Relaxed surfaces of Ni3Si4 (R-3m)

Miller indices refer to the conventional cell with roughly a = 3.6 Å, c = 24.0 Å. A slab's termination, or an adsorbate's site, needn't be the most stable one. Unless it was free, the lattice is the bulk crystal's, which may come from another functional.

A (10-14) slab (24 Ni and 32 Si atoms), relaxed in r2SCAN:
56
Lattice="3.617 0 0 0 17.8474 0 0 0 25.0526" pbc="T T F"
Si 1.808 5.559 7.488
Si 1.808 14.331 7.459
Ni 0 6.91 8.023
Ni 0 15.646 7.996
Si 1.808 16.895 8.386
Si 0 2.246 8.573
Ni 1.808 3.595 8.619
Si 1.808 8.191 8.61
Si 0 11.062 8.634
Ni 1.808 12.392 8.617
Si 0 4.865 9.042
Ni 0 0.039 9.136
Si 0 13.653 9.074
Ni 1.808 10.286 9.689
Ni 1.808 1.561 9.883
Si 0 7.1 10.275
Si 0 15.856 10.312
Ni 1.808 17.192 10.841
Ni 1.808 8.307 10.922
Si 1.808 3.525 11.044
Si 1.808 12.324 11.021
Si 0 0.975 11.323
Ni 0 5.038 11.338
Si 0 9.784 11.274
Ni 0 13.881 11.381
Si 1.808 6.266 11.906
Si 1.808 15.164 11.96
Ni 0 2.994 12.539
Ni 0 11.793 12.513
Si 1.808 8.522 13.146
Si 1.808 17.471 13.093
Ni 0 0.907 13.672
Ni 0 9.749 13.715
Si 0 13.813 13.73
Si 0 5.004 13.778
Si 1.808 2.464 14.031
Si 1.808 11.263 14.009
Ni 1.808 6.481 14.13
Ni 1.808 15.444 14.212
Si 0 16.78 14.74
Si 0 7.688 14.777
Ni 1.808 13.227 15.17
Ni 1.808 4.502 15.364
Ni 0 14.748 15.917
Si 0 1.135 15.978
Si 0 9.923 16.011
Ni 1.808 2.396 16.435
Si 0 3.726 16.418
Si 1.808 6.597 16.443
Ni 1.808 11.193 16.434
Si 0 12.541 16.479
Si 1.808 15.74 16.666
Ni 0 7.878 17.03
Ni 0 16.989 17.056
Si 1.808 0.457 17.594
Si 1.808 9.229 17.564

A (10-14) slab (12 Ni and 16 Si atoms), relaxed in r2SCAN with the first 12 atoms held:
28
Lattice="3.617 0 0 0 8.9237 0 0 0 24.4665" pbc="T T F"
Ni 0 6.844 10.274
Si 0 2.029 10.46
Si 1.808 8.36 10.652
Ni 1.808 3.546 10.839
Si 0 4.804 11.354
Ni 1.808 1.466 11.94
Si 0 7.052 12.526
Ni 1.808 8.31 13.042
Si 1.808 3.495 13.229
Si 0 0.903 13.42
Ni 0 5.012 13.607
Si 1.808 6.27 14.122
Si 0 4.06 6.929
Ni 1.808 5.415 7.446
Si 0 6.736 7.992
Si 1.808 0.773 8.091
Ni 0 2.101 8.078
Si 1.808 3.377 8.504
Ni 0 8.862 9.084
Si 1.808 5.614 9.69
Ni 0 2.846 14.61
Si 1.808 8.511 15.348
Ni 1.808 4.329 15.414
Ni 0 0.833 15.848
Si 1.808 2.143 15.946
Si 0 5.312 16.142
Ni 1.808 6.559 16.469
Si 0 7.854 16.997

A (10-17) slab (30 Ni and 40 Si atoms), relaxed in r2SCAN with the first 28 atoms held:
70
Lattice="7.234 0 0 -1.8085 10.7522 0 0 0 25.467" pbc="T T F"
Si 1.808 9.807 10.713
Si 5.425 9.807 10.713
Ni 1.808 0.403 10.887
Ni 5.425 0.403 10.887
Si 0 1.966 10.862
Si 3.617 1.966 10.862
Ni 0 4.259 11.585
Ni 3.617 4.259 11.585
Si 0 6.551 12.307
Si 3.617 6.551 12.307
Ni 1.808 8.114 12.282
Ni 5.425 8.114 12.282
Si 0 9.462 12.457
Si 3.617 9.462 12.457
Si 1.808 1.184 13.01
Si 5.425 1.184 13.01
Ni 0 2.533 13.185
Ni 3.617 2.533 13.185
Si 1.808 4.095 13.16
Si 5.425 4.095 13.16
Ni 1.808 6.388 13.882
Ni 5.425 6.388 13.882
Si 1.808 8.68 14.605
Si 5.425 8.68 14.605
Ni 0 10.243 14.58
Ni 3.617 10.243 14.58
Si 0 0.839 14.754
Si 3.617 0.839 14.754
Si -0.004 5.472 7.515
Si 3.621 5.42 7.562
Ni 1.769 4.174 7.866
Ni 5.465 4.166 7.87
Si 0.002 2.779 8.095
Si 3.616 2.898 8.094
Si -0.005 7.643 8.317
Si 3.621 7.615 8.328
Ni 1.815 8.99 8.555
Ni 5.417 9.001 8.568
Si 0.146 10.432 8.635
Si 3.465 10.454 8.633
Ni 0.003 0.656 8.935
Ni 1.88 2.177 9.262
Ni 5.353 2.17 9.258
Ni -0.006 5.923 9.915
Ni 3.622 5.935 9.952
Si 1.812 4.406 10.147
Si 1.805 7.29 10.098
Si 5.428 7.307 10.096
Si 5.422 4.395 10.15
Si -0.003 6.241 15.32
Si 3.62 6.251 15.317
Si 3.615 3.34 15.371
Si 0.003 3.356 15.369
Ni 5.42 4.712 15.515
Ni 1.815 4.723 15.552
Ni -0.071 8.469 16.205
Ni 3.689 8.476 16.209
Ni 1.805 9.991 16.532
Si 1.662 0.214 16.832
Si 5.578 0.193 16.834
Ni 3.626 1.645 16.899
Ni -0.007 1.656 16.912
Si 5.422 3.031 17.139
Si 1.814 3.003 17.15
Si 5.427 7.749 17.373
Si 1.807 7.867 17.372
Ni 0.04 6.473 17.601
Ni 3.577 6.48 17.597
Si 5.421 5.226 17.905
Si 1.813 5.174 17.952

A (10-11) slab (12 Ni and 16 Si atoms), relaxed in r2SCAN:
28
Lattice="3.617 0 0 -1.8085 7.9548 0 0 0 25.6786" pbc="T T F"
Si 0 4.533 7.518
Si 1.808 0.973 7.644
Ni 0 2.293 7.938
Ni 0 0.005 8.532
Ni 1.808 5.571 8.466
Si 1.808 3.348 8.77
Si 0 6.735 9.323
Si 0 1.566 10.219
Si 1.808 5.048 10.663
Ni 1.808 2.788 11.024
Ni 1.808 0.422 11.278
Ni 0 6.051 11.587
Si 0 3.771 11.912
Si 1.808 7.353 12.458
Si 1.808 1.835 13.22
Si 0 5.418 13.766
Ni 0 3.137 14.092
Ni 0 0.811 14.4
Ni 1.808 6.4 14.655
Si 1.808 4.141 15.015
Si 0 7.622 15.46
Si 0 2.453 16.356
Si 1.808 5.841 16.908
Ni 1.808 1.229 17.146
Ni 1.808 3.617 17.212
Ni 0 6.896 17.74
Si 0 0.261 18.035
Si 0 4.656 18.161

A (01-18) slab (30 Ni and 40 Si atoms), relaxed in r2SCAN:
70
Lattice="7.234 0 0 0 11.4875 0 0 0 24.7317" pbc="T T F"
Ni 0 10.47 7.522
Si 1.886 0.156 7.75
Si 5.347 0.16 7.74
Si 3.621 3.765 7.719
Si 7.232 3.711 7.75
Si 1.785 5.199 8.15
Si 5.452 5.209 8.147
Ni 3.617 1.534 8.504
Ni 7.233 1.482 8.545
Si 0.002 8.351 8.608
Ni 1.902 9.519 8.876
Ni 5.338 9.526 8.887
Si 3.619 8.055 9.128
Ni 3.615 5.402 9.535
Ni 1.672 7.081 9.47
Ni 5.567 7.087 9.464
Si 3.621 10.895 9.477
Ni 0.006 5.253 9.633
Si 7.227 10.932 9.65
Si 1.83 1.479 9.986
Si 5.404 1.475 9.988
Si 7.233 3.144 10.215
Si 3.616 3.258 10.181
Ni 1.829 10.821 10.937
Ni 5.404 10.833 10.961
Si 1.835 5.407 11.225
Si 5.402 5.39 11.173
Ni 3.626 6.989 11.28
Ni 7.229 6.91 11.361
Si 1.803 8.544 11.494
Si 5.432 8.558 11.521
Ni 1.82 3.08 11.601
Ni 5.413 3.068 11.609
Si 0.01 10.596 12.229
Si 3.606 10.6 12.253
Si 1.819 0.986 12.478
Si 5.415 0.991 12.502
Ni 0.013 8.519 13.123
Ni 3.605 8.506 13.131
Si 3.623 3.043 13.238
Si 7.227 3.029 13.211
Ni 5.43 4.677 13.37
Ni 1.8 4.598 13.452
Si 3.591 6.18 13.507
Si 0.023 6.197 13.559
Ni 0.022 0.753 13.77
Ni 3.597 0.766 13.795
Si 5.427 8.442 14.517
Si 1.809 8.328 14.551
Si 0.022 10.112 14.744
Si 3.596 10.108 14.746
Si 5.432 0.654 15.082
Ni 5.42 6.334 15.099
Ni 1.811 6.185 15.196
Si 1.804 0.691 15.255
Ni 3.754 4.506 15.262
Ni 7.093 4.5 15.267
Si 1.806 3.532 15.603
Ni 0.087 2.06 15.845
Ni 3.523 2.067 15.855
Si 5.423 3.235 16.124
Ni 1.808 10.053 16.227
Ni 5.426 10.105 16.186
Si 3.641 6.388 16.582
Si 7.207 6.377 16.585
Si 1.804 7.822 17.013
Si 5.427 7.876 16.981
Si 0.079 11.426 16.991
Si 3.539 11.43 16.982
Ni 5.426 1.117 17.209
